Relaxed structures: I41md NbP(001) on Fm-3m Au(100)

4 cells of NbP(001) on 5 of Au(100), with [100] along [01-3]; the film is strained by −2.5% and −2.5% in the plane and +2.4% along its normal. The learned potential PET-MAD placed the film on the substrate, for up to three pairs of terminations. DFT then relaxed up to 6 Å on each side of the interface, with the rest of the substrate held and the rest of the film rigid, and the same atoms of each slab alone.

The interface (30 Au, 20 Nb and 20 P atoms), relaxed in r2SCAN+rVV10:
70
Lattice="2.9074 5.8147 0 -5.8147 2.9074 0 0 0 38.4" pbc="T T F"
Au -1.451 1.448 6.602
Au -4.358 4.355 6.602
Au -1.451 4.355 6.602
Au 1.456 4.355 6.602
Au -1.451 7.262 6.602
Au -2.906 2.9 8.639
Au 0.001 2.9 8.639
Au -2.906 5.807 8.639
Au 0.001 5.807 8.639
Au -2.906 8.715 8.639
Au -1.447 1.457 10.706
Au -4.354 4.364 10.706
Au -1.447 4.364 10.706
Au 1.46 4.364 10.706
Au -1.447 7.271 10.706
Au -2.905 2.91 12.71
Au -0.013 0.023 12.759
Au 0.022 2.892 12.759
Au -2.878 5.834 12.762
Au -0.019 5.8 12.763
Au 1.459 4.362 14.747
Au -1.518 1.49 14.801
Au -4.295 4.33 14.805
Au -1.485 4.293 14.814
Au -1.423 7.338 14.818
Au -0.192 0.11 16.843
Au 0.186 2.807 16.841
Au -0.105 5.646 16.834
Au -2.803 5.981 16.848
Au -2.922 2.897 17.2
Nb -0.818 3.614 19.192
Nb -3.699 4.994 19.19
Nb 0.743 6.612 19.195
Nb -2.138 7.992 19.195
P 1.429 4.349 20.104
P -0.024 1.442 20.214
P -1.478 5.801 20.155
P -2.932 2.897 20.267
Nb -1.475 2.167 22.145
Nb -4.389 3.623 22.145
Nb -0.021 5.075 22.076
Nb -2.936 6.53 22.076
P 0.709 2.906 23.116
P -2.198 4.36 23.118
P 2.149 5.792 23.116
P -0.759 7.245 23.118
Nb -0.025 1.441 25.042
Nb -2.932 2.895 25.042
Nb 1.429 4.349 25.042
Nb -1.478 5.802 25.042
P -0.751 3.623 26.032
P -3.659 5.077 26.032
P 0.702 6.531 26.032
P -2.205 7.984 26.032
Nb 0.701 2.891 27.939
Nb -2.206 4.344 27.939
Nb 2.155 5.798 27.939
Nb -0.753 7.252 27.939
P -1.48 2.164 28.947
P -4.388 3.617 28.947
P -0.027 5.071 28.947
P -2.934 6.525 28.947
Nb -0.754 3.62 30.894
Nb -3.661 5.073 30.894
Nb 0.7 6.527 30.894
Nb -2.208 7.981 30.894
P -0.03 1.44 31.846
P -2.937 2.894 31.846
P 1.424 4.348 31.846
P -1.483 5.801 31.846

The strained slab of I41md NbP(001) alone (20 Nb and 20 P atoms), relaxed in r2SCAN+rVV10:
40
Lattice="2.9074 5.8147 0 -5.8147 2.9074 0 0 0 25.6" pbc="T T F"
Nb -0.758 3.618 6.492
Nb -3.665 5.071 6.492
Nb 0.696 6.525 6.492
Nb -2.211 7.979 6.492
P -0.031 1.437 7.381
P -2.938 2.891 7.381
P 1.423 4.345 7.381
P -1.484 5.798 7.381
Nb -1.484 2.164 9.305
Nb -4.392 3.618 9.305
Nb -0.031 5.071 9.305
Nb -2.938 6.525 9.305
P 0.696 2.891 10.311
P -2.211 4.345 10.311
P 2.15 5.798 10.311
P -0.758 7.252 10.311
Nb -0.031 1.437 12.228
Nb -2.938 2.891 12.228
Nb 1.423 4.345 12.228
Nb -1.485 5.798 12.228
P -0.758 3.619 13.218
P -3.665 5.073 13.218
P 0.696 6.527 13.218
P -2.211 7.98 13.218
Nb 0.695 2.887 15.125
Nb -2.213 4.34 15.125
Nb 2.148 5.794 15.125
Nb -0.759 7.248 15.125
P -1.487 2.16 16.133
P -4.394 3.613 16.133
P -0.033 5.067 16.133
P -2.941 6.521 16.133
Nb -0.76 3.616 18.08
Nb -3.668 5.069 18.08
Nb 0.693 6.523 18.08
Nb -2.214 7.977 18.08
P -0.036 1.437 19.031
P -2.943 2.89 19.031
P 1.418 4.344 19.031
P -1.49 5.798 19.031
